Relaxed structures from a DFT study of COH adsorbed on Ru/Si-terminated CsCl-type RuSi(110)

They can include metastable forms and reference structures, such as a clean host or a free molecule. Learned potentials proposed many of the starting structures, and made any amorphous part.

A slab (CHORu32Si32), relaxed in rev-vdW-DF2 with the first 32 atoms held:
67
Lattice="10.1525 0 0 -3.3842 9.5719 0 0 0 22.5" pbc="T T F"
Ru 0.846 1.196 6
Si 3.384 1.196 6
Ru 5.922 1.196 6
Si 8.46 1.196 6
Si 0 3.59 6
Ru 2.538 3.59 6
Si 5.076 3.59 6
Ru 7.614 3.59 6
Ru -0.846 5.982 6
Si 1.692 5.982 6
Ru 4.23 5.982 6
Si 6.768 5.982 6
Si -1.692 8.375 6
Ru 0.846 8.375 6
Si 3.384 8.375 6
Ru 5.922 8.375 6
Si 0 0 8.072
Ru 2.538 0 8.072
Si 5.076 0 8.072
Ru 7.614 0 8.072
Ru -0.846 2.393 8.072
Si 1.692 2.393 8.072
Ru 4.23 2.393 8.072
Si 6.768 2.393 8.072
Si -1.692 4.786 8.072
Ru 0.846 4.786 8.072
Si 3.384 4.786 8.072
Ru 5.922 4.786 8.072
Ru -2.538 7.179 8.072
Si 0 7.179 8.072
Ru 2.538 7.179 8.072
Si 5.076 7.179 8.072
Ru 0.83 1.209 10.073
Ru 5.923 1.185 10.089
Si -0.006 3.581 10.147
Ru 2.556 3.59 10.089
Ru 7.626 3.592 10.089
Ru 4.236 5.966 10.089
Si 3.391 8.384 10.146
Ru 5.905 8.387 10.072
Si 3.382 1.208 10.167
Si 8.461 1.196 10.193
Si 5.096 3.576 10.186
Ru -0.829 5.992 10.154
Si 1.698 5.979 10.181
Si 6.757 5.981 10.167
Si -1.728 8.401 10.163
Ru 0.842 8.356 10.153
Ru 2.486 0.082 12.109
Ru -0.82 2.426 12.121
Ru 4.253 2.359 12.127
Ru 5.962 4.776 12.126
Ru 7.519 7.2 12.109
Ru 4.209 9.537 12.121
Si 10.123 0.021 12.229
Si 6.787 2.38 12.243
Ru 0.951 4.737 12.164
Si 3.48 4.719 12.215
Ru 2.619 7.097 12.164
Si -1.661 4.818 12.264
Si -0.254 7.358 12.292
Si 1.672 9.531 12.264
Si 1.719 2.424 12.367
Si 5.055 7.142 12.369
C 1.011 6.465 13.322
O 1.055 6.431 14.674
H 1.826 5.894 14.955

A slab (CHORu32Si32), relaxed in rev-vdW-DF2 with the first 32 atoms held:
67
Lattice="10.1525 0 0 -3.3842 9.5719 0 0 0 22.5" pbc="T T F"
Ru 0.846 1.196 6
Si 3.384 1.196 6
Ru 5.922 1.196 6
Si 8.46 1.196 6
Si 0 3.59 6
Ru 2.538 3.59 6
Si 5.076 3.59 6
Ru 7.614 3.59 6
Ru -0.846 5.982 6
Si 1.692 5.982 6
Ru 4.23 5.982 6
Si 6.768 5.982 6
Si -1.692 8.375 6
Ru 0.846 8.375 6
Si 3.384 8.375 6
Ru 5.922 8.375 6
Si 0 0 8.072
Ru 2.538 0 8.072
Si 5.076 0 8.072
Ru 7.614 0 8.072
Ru -0.846 2.393 8.072
Si 1.692 2.393 8.072
Ru 4.23 2.393 8.072
Si 6.768 2.393 8.072
Si -1.692 4.786 8.072
Ru 0.846 4.786 8.072
Si 3.384 4.786 8.072
Ru 5.922 4.786 8.072
Ru -2.538 7.179 8.072
Si 0 7.179 8.072
Ru 2.538 7.179 8.072
Si 5.076 7.179 8.072
Ru 0.865 1.198 10.089
Ru 5.934 1.201 10.089
Si 8.456 1.188 10.146
Ru 2.543 3.573 10.089
Si 1.699 5.99 10.146
Ru 4.214 5.994 10.073
Ru 0.847 8.365 10.089
Ru 5.908 8.388 10.073
Si 3.403 1.184 10.187
Si 0.007 3.585 10.181
Si 5.064 3.588 10.167
Ru 7.632 3.599 10.152
Ru -0.848 5.964 10.152
Si 6.732 6.009 10.163
Si -1.695 8.387 10.168
Si 3.385 8.376 10.192
Ru 7.64 0.033 12.12
Ru 4.269 2.384 12.127
Ru 5.831 4.808 12.109
Ru 2.517 7.144 12.119
Ru 7.563 7.257 12.11
Ru -0.824 9.538 12.127
Ru -0.741 2.345 12.165
Si 1.785 2.327 12.224
Ru 0.925 4.703 12.166
Si 5.048 7.199 12.231
Si 1.71 9.56 12.242
Si 6.798 2.425 12.263
Si 8.214 4.959 12.274
Si -0.02 7.14 12.262
Si 0.025 0.028 12.364
Si 3.365 4.752 12.364
C -0.681 4.068 13.324
O -0.536 3.972 14.67
H -1.242 4.472 15.131

A slab (CHORu32Si32), relaxed in rev-vdW-DF2 with the first 32 atoms held:
67
Lattice="10.1525 0 0 -3.3842 9.5719 0 0 0 22.5" pbc="T T F"
Ru 0.846 1.196 6
Si 3.384 1.196 6
Ru 5.922 1.196 6
Si 8.46 1.196 6
Si 0 3.59 6
Ru 2.538 3.59 6
Si 5.076 3.59 6
Ru 7.614 3.59 6
Ru -0.846 5.982 6
Si 1.692 5.982 6
Ru 4.23 5.982 6
Si 6.768 5.982 6
Si -1.692 8.375 6
Ru 0.846 8.375 6
Si 3.384 8.375 6
Ru 5.922 8.375 6
Si 0 0 8.072
Ru 2.538 0 8.072
Si 5.076 0 8.072
Ru 7.614 0 8.072
Ru -0.846 2.393 8.072
Si 1.692 2.393 8.072
Ru 4.23 2.393 8.072
Si 6.768 2.393 8.072
Si -1.692 4.786 8.072
Ru 0.846 4.786 8.072
Si 3.384 4.786 8.072
Ru 5.922 4.786 8.072
Ru -2.538 7.179 8.072
Si 0 7.179 8.072
Ru 2.538 7.179 8.072
Si 5.076 7.179 8.072
Ru 0.846 1.196 10.117
Ru 5.923 1.197 10.094
Ru 2.541 3.593 10.079
Ru 7.61 3.592 10.091
Ru -0.846 5.983 10.094
Ru 4.231 5.983 10.094
Ru 0.851 8.372 10.09
Ru 5.921 8.373 10.08
Si 3.391 1.193 10.183
Si 8.454 1.198 10.185
Si -0.005 3.595 10.184
Si 5.075 3.595 10.179
Si 1.698 5.983 10.179
Si 6.762 5.982 10.18
Si -1.688 8.37 10.185
Si 3.386 8.369 10.18
Ru 4.226 2.409 12.12
Ru 9.286 2.408 12.121
Ru 0.863 4.787 12.121
Ru 5.924 4.784 12.127
Ru 2.536 7.179 12.127
Ru 7.597 7.175 12.121
Ru -0.824 9.558 12.121
Ru 4.232 9.555 12.121
Si 6.782 2.397 12.263
Si 1.733 2.451 12.263
Si 3.402 4.811 12.286
Si 8.462 4.77 12.264
Si -0.001 7.193 12.262
Si 5.058 7.153 12.287
Si 6.721 9.506 12.286
Si 1.677 9.568 12.264
C 0.849 1.191 13.39
O 0.817 1.136 14.756
H 1.343 1.868 15.133
